Relaxed surfaces of ScTi5N4 (P-1)

Miller indices refer to the conventional cell with roughly a = 7.4 Å, b = 7.4 Å, c = 5.3 Å, alpha = 88.7°, beta = 62.9°, gamma = 67.9°. A slab's termination, or an adsorbate's site, needn't be the most stable one. Unless it was free, the lattice is the bulk crystal's, which may come from another functional.

A (111) slab (24 N, 6 Sc and 30 Ti atoms), relaxed in r2SCAN:
60
Lattice="6.8732 0 0 -2.4766 7.8696 0 0 0 26.117" pbc="T T F"
N 5.092 1.594 7.499
N 2.428 2.931 7.503
N 3.932 5.565 7.518
Ti 3.185 0.995 7.602
Sc 0.319 2.27 7.589
Ti 1.974 4.951 7.606
N 1.124 6.836 7.557
Ti 4.349 3.538 7.759
Ti -0.882 6.201 7.789
Ti 3.083 7.449 7.751
Ti 5.135 1.618 9.657
N 0.268 2.25 9.748
Ti 3.914 5.554 9.657
Sc 2.378 2.913 9.799
N 4.46 3.566 9.841
N -0.928 6.193 9.78
Ti 1.132 6.844 9.801
N 3.181 7.487 9.785
Ti 0.765 0.25 9.872
Ti -0.468 4.166 9.899
Ti 0.365 2.275 11.828
Ti -0.876 6.214 11.812
N 1.084 6.824 11.941
N 0.874 0.274 11.951
N 2.362 2.907 11.98
Ti 4.431 3.549 11.98
N -0.403 4.197 11.995
Sc 3.166 7.487 11.959
Ti 2.838 0.895 12.101
Ti 1.571 4.817 12.102
Ti 2.436 2.93 14.015
Ti 1.169 6.852 14.016
N 4.41 3.549 14.122
Ti -0.424 4.197 14.137
N 1.644 4.84 14.137
Sc 0.84 0.26 14.158
N 2.923 0.923 14.176
N 3.132 7.472 14.165
Ti 4.882 1.532 14.305
Ti 3.641 5.472 14.289
Ti 4.475 3.58 16.217
Ti 3.242 7.497 16.245
N 0.826 0.26 16.332
Ti 2.875 0.903 16.316
N 4.935 1.554 16.337
N -0.453 4.181 16.276
Sc 1.628 4.834 16.318
N 3.738 5.497 16.369
Ti 0.093 2.192 16.46
Ti -1.129 6.129 16.46
Ti 4.889 1.546 18.328
Ti 0.924 0.298 18.366
Ti -0.342 4.209 18.358
Ti 2.032 2.796 18.511
Sc 3.687 5.477 18.528
Ti 0.821 6.752 18.515
N 2.883 0.911 18.56
N 0.075 2.182 18.599
N 1.579 4.816 18.614
N -1.085 6.153 18.618

A (111) slab (24 N, 6 Sc and 30 Ti atoms), relaxed in r2SCAN:
60
Lattice="6.8732 0 0 -2.4766 7.8696 0 0 0 26.0914" pbc="T T F"
N 0.274 2.252 7.482
N 4.482 3.576 7.539
N -0.896 6.198 7.505
N 3.174 7.481 7.503
Ti 5.237 1.648 7.587
Sc 2.394 2.917 7.594
Ti 4.026 5.589 7.607
Ti 0.748 0.23 7.724
Ti -0.475 4.177 7.764
Ti 1.137 6.842 7.76
Ti 0.34 2.265 9.633
N 2.373 2.908 9.737
Ti -0.929 6.198 9.656
N 0.878 0.28 9.778
Ti 4.446 3.534 9.802
N -0.397 4.195 9.823
N 1.083 6.824 9.759
Sc 3.179 7.509 9.785
Ti 2.833 0.899 9.874
Ti 1.576 4.811 9.867
Ti 2.436 2.929 11.797
Ti 1.158 6.848 11.814
N 4.416 3.548 11.924
Ti -0.411 4.17 11.938
N 1.65 4.837 11.934
Sc 0.839 0.289 11.97
N 2.926 0.927 11.991
N 3.133 7.478 11.975
Ti 4.876 1.53 12.106
Ti 3.637 5.471 12.069
Ti 4.474 3.573 13.985
Ti 3.236 7.502 14.022
N -0.449 4.176 14.101
Sc 1.637 4.814 14.122
N 3.74 5.495 14.116
N 0.827 0.266 14.157
Ti 2.887 0.933 14.154
N 4.933 1.555 14.167
Ti 0.04 2.174 14.294
Ti -1.158 6.125 14.278
Ti 0.9 0.292 16.225
Ti -0.357 4.205 16.218
N 2.873 0.909 16.268
Ti 4.904 1.569 16.29
N 1.598 4.824 16.313
Sc 3.694 5.464 16.307
N -1.084 6.148 16.332
N 0.104 2.195 16.354
Ti 0.928 6.775 16.436
Ti 2.136 2.838 16.458
Ti 2.951 0.926 18.327
Ti -1.138 6.131 18.331
Ti 1.728 4.873 18.368
Sc 0.082 2.186 18.497
Ti 4.112 3.455 18.504
Ti 2.847 7.384 18.484
N 4.867 1.527 18.552
N 2.202 2.851 18.609
N 3.699 5.492 18.588
N 0.896 6.774 18.586

A (22-1) slab (40 N, 10 Sc and 50 Ti atoms), relaxed in r2SCAN:
100
Lattice="8.2501 0 0 0 13.1128 0 0 0 23.9338" pbc="T T F"
N 4.129 3.182 7.521
N 8.246 3.267 7.493
N 2.065 5.485 7.521
N 2.067 9.746 7.518
N 6.178 9.815 7.492
N 0.002 11.961 7.507
Sc 0.008 1.059 7.587
Ti 4.127 5.239 7.628
Ti 8.246 5.264 7.604
N 6.183 5.405 7.558
Sc 6.174 7.596 7.608
Ti 2.066 11.793 7.621
Ti 6.182 11.816 7.596
N 4.122 12.038 7.562
Ti 2.073 3.421 7.735
Ti 4.118 1.024 7.792
Ti 6.178 3.398 7.775
Ti 2.071 7.615 7.773
Ti 0.003 9.943 7.759
Ti 4.121 9.984 7.753
Ti 0.001 3.218 9.644
Ti 6.189 9.754 9.643
N 8.248 1.114 9.746
Ti 4.122 3.207 9.657
Ti 2.061 9.78 9.661
N 4.127 1.074 9.784
N 2.061 3.276 9.789
N 6.188 3.319 9.837
Sc 2.056 5.468 9.799
Ti 6.193 5.453 9.821
N 6.189 7.62 9.753
N 2.062 7.671 9.774
N 8.247 9.833 9.839
N 4.128 9.879 9.786
Ti 4.149 12.027 9.807
Sc 8.226 12.015 9.803
Ti 2.052 1.225 9.891
Ti 6.199 1.251 9.892
Ti 4.134 7.797 9.875
Ti 8.24 7.79 9.902
Ti 4.129 1.021 11.814
Ti 8.245 1.013 11.828
Ti 2.063 7.594 11.824
Ti 6.186 7.554 11.814
N 6.189 5.481 11.944
N 4.129 7.688 11.945
N 4.126 12.083 11.946
N 2.061 1.132 11.988
N 6.186 1.183 11.952
Sc 2.033 3.318 11.978
Ti 6.218 3.344 11.958
N 2.058 5.527 11.989
N 8.248 7.734 11.989
Sc 4.154 9.897 11.955
Ti 8.219 9.871 11.975
N 0.001 12.032 11.982
Ti 4.124 5.621 12.109
Ti 0.001 5.661 12.12
Ti 2.058 12.194 12.12
Ti 6.192 12.202 12.106
Ti 6.197 5.425 14.032
Ti 4.135 11.99 14.043
Ti 8.238 11.964 14.042
Ti 2.038 1.188 14.127
Sc 6.211 1.2 14.131
N 2.059 3.336 14.148
N 6.19 3.382 14.095
Ti 2.053 5.418 14.059
Sc 4.131 7.747 14.134
Ti 8.244 7.762 14.113
N 4.126 9.939 14.145
N 8.249 9.896 14.097
N 2.06 12.141 14.15
N 4.125 5.544 14.16
N 8.248 5.595 14.181
N 6.189 12.101 14.188
Ti 4.126 3.435 14.273
Ti 8.248 3.461 14.291
Ti 2.065 10.008 14.277
Ti 6.186 9.997 14.29
Ti 2.069 12.191 16.142
Ti 2.066 3.231 16.181
Ti 6.184 3.272 16.175
Ti 4.116 5.6 16.161
Ti 0.009 9.817 16.159
Ti 4.114 9.794 16.199
Ti 0.005 1.399 16.338
Ti 4.121 1.422 16.313
Sc 0.013 5.619 16.326
Ti 2.06 7.976 16.306
Ti 6.191 7.951 16.33
Sc 6.179 12.156 16.347
N 2.065 1.177 16.372
N 6.185 1.254 16.427
N 0.009 3.4 16.442
N 4.12 3.469 16.416
N 4.122 7.73 16.413
N 0.004 7.81 16.376
N 6.191 9.948 16.44
N 2.058 10.033 16.413

A (2-21) slab (40 N, 10 Sc and 50 Ti atoms), relaxed in r2SCAN:
100
Lattice="9.8343 0 0 3.8244 11.6545 0 0 0 23.1584" pbc="T T F"
N 3.393 0.446 7.382
N 7.445 2.384 7.355
N 4.313 3.412 7.353
N 8.344 5.364 7.377
N 5.344 6.369 7.377
N 9.23 8.279 7.399
N 6.33 9.231 7.405
N 10.247 11.127 7.383
Ti 8.187 0.522 7.536
Sc 5.391 1.42 7.525
Ti 2.616 2.327 7.531
Ti 9.123 3.459 7.533
Sc 6.367 4.393 7.529
Ti 3.611 5.286 7.523
Ti 10.009 6.418 7.523
Ti 4.596 8.212 7.527
Ti 10.979 9.303 7.528
Ti 5.515 11.081 7.537
Ti 7.309 7.325 7.71
Ti 8.242 10.171 7.705
Ti 3.272 0.523 9.54
N 8.391 0.474 9.522
N 2.421 2.397 9.511
Ti 7.511 2.358 9.526
Ti 4.247 3.429 9.515
N 9.307 3.364 9.514
N 3.416 5.332 9.499
Ti 8.447 5.283 9.526
N 10.244 6.321 9.502
Ti 5.212 6.378 9.526
Ti 9.417 8.223 9.542
N 4.346 8.295 9.508
N 11.242 9.258 9.511
Ti 10.389 11.13 9.54
N 5.27 11.182 9.523
Ti 0.473 1.438 9.593
Sc 1.428 4.354 9.553
Sc 2.396 7.299 9.552
Ti 6.143 9.296 9.554
Ti 13.186 10.223 9.599
N 3.473 0.514 11.583
Ti 8.185 0.558 11.591
Ti 5.404 1.481 11.585
Ti 2.615 2.385 11.58
N 7.306 2.445 11.582
N 4.441 3.383 11.577
Ti 9.133 3.443 11.579
Ti 6.343 4.347 11.574
Ti 3.563 5.27 11.568
N 8.274 5.314 11.575
N 5.36 6.27 11.576
Ti 10.107 6.348 11.571
Sc 7.3 7.267 11.574
Ti 4.495 8.192 11.579
N 9.272 8.252 11.577
N 6.3 9.23 11.582
Ti 11.077 9.291 11.58
Sc 8.272 10.215 11.584
Ti 5.465 11.135 11.588
N 10.212 11.213 11.582
Ti 3.301 0.545 13.632
Sc 0.485 1.473 13.605
Ti 7.5 2.399 13.643
N 2.44 2.463 13.645
N 9.327 3.431 13.647
Ti 4.236 3.47 13.633
Ti 1.441 4.39 13.565
Ti 8.475 5.305 13.619
N 3.357 5.354 13.636
N 10.303 6.3 13.635
Ti 5.184 6.353 13.618
Ti 2.386 7.259 13.56
N 4.33 8.225 13.648
Ti 9.43 8.186 13.604
Ti 6.155 9.259 13.617
Sc 3.342 10.183 13.607
Ti 10.36 11.105 13.632
N 8.332 0.496 13.66
N 11.226 9.188 13.65
N 5.328 11.161 13.656
Ti 8.263 10.158 15.448
Ti 7.33 7.311 15.453
Ti 8.136 0.541 15.635
Sc 5.381 1.435 15.629
Ti 2.625 2.369 15.625
Ti 9.132 3.501 15.627
Sc 6.356 4.408 15.633
Ti 3.561 5.306 15.623
Ti 10.058 6.401 15.621
Ti 4.593 8.179 15.63
Ti 10.976 9.271 15.631
Ti 5.563 11.064 15.635
N 3.403 0.464 15.782
N 7.434 2.416 15.806
N 4.303 3.444 15.804
N 8.354 5.382 15.776
N 5.325 6.356 15.776
N 9.242 8.252 15.754
N 6.342 9.204 15.759
N 10.228 11.114 15.781

A (1-11) slab (24 N, 6 Sc and 30 Ti atoms), relaxed in r2SCAN:
60
Lattice="6.8732 0 0 1.3356 9.1143 0 0 0 24.8245" pbc="T T F"
Ti 4.346 8.45 7.549
Ti 5.003 1.702 7.552
Ti 7.082 3.947 7.561
Ti 2.325 6.141 7.553
N 2.429 8.116 7.92
N 3.118 1.376 7.956
N 5.103 3.672 7.968
N 7.183 5.858 7.958
Sc 1.043 1.155 8.545
Sc 7.176 7.95 8.534
Ti 5.132 5.648 8.649
Ti 3.126 3.427 8.669
N 5.79 0.974 9.232
N 0.998 3.262 9.245
N 5.082 7.771 9.249
N 3.055 5.505 9.266
Ti 3.82 0.665 9.849
Ti 5.894 2.957 9.852
Ti 1.085 5.237 9.863
Ti 3.12 7.5 9.856
Ti 6.306 0.492 11.196
Ti 1.499 2.792 11.211
Ti 3.537 5.09 11.246
Ti 5.576 7.345 11.226
N 4.325 0.189 11.79
N 6.413 2.473 11.775
N 1.594 4.798 11.804
N 3.612 7.07 11.817
Ti 2.251 0.009 12.402
Sc 4.305 2.293 12.402
Sc 6.381 4.592 12.423
Ti 1.561 6.875 12.423
N 2.218 2.086 13.021
N 4.272 4.412 13.049
N 6.361 6.695 13.035
N 1.536 8.929 13.007
Ti 0.275 1.795 13.578
Ti 2.314 4.093 13.613
Ti 4.38 6.393 13.628
Ti 6.445 8.654 13.598
Ti 2.727 1.647 14.962
Ti 4.791 3.928 14.972
Ti 6.865 6.219 14.976
Ti 2.028 8.499 14.969
N 0.757 1.379 15.559
N 2.814 3.622 15.579
N 4.895 5.911 15.592
N 6.938 8.228 15.575
Ti 5.554 1.237 16.176
Ti 0.686 3.458 16.155
Sc 2.769 5.729 16.28
Sc 4.845 8.049 16.291
N 3.502 1.027 16.867
N 5.582 3.213 16.857
N 7.567 5.508 16.869
N 2.718 7.883 16.904
Ti 1.488 0.743 17.271
Ti 3.603 2.938 17.263
Ti 5.683 5.182 17.273
Ti 7.675 7.549 17.276
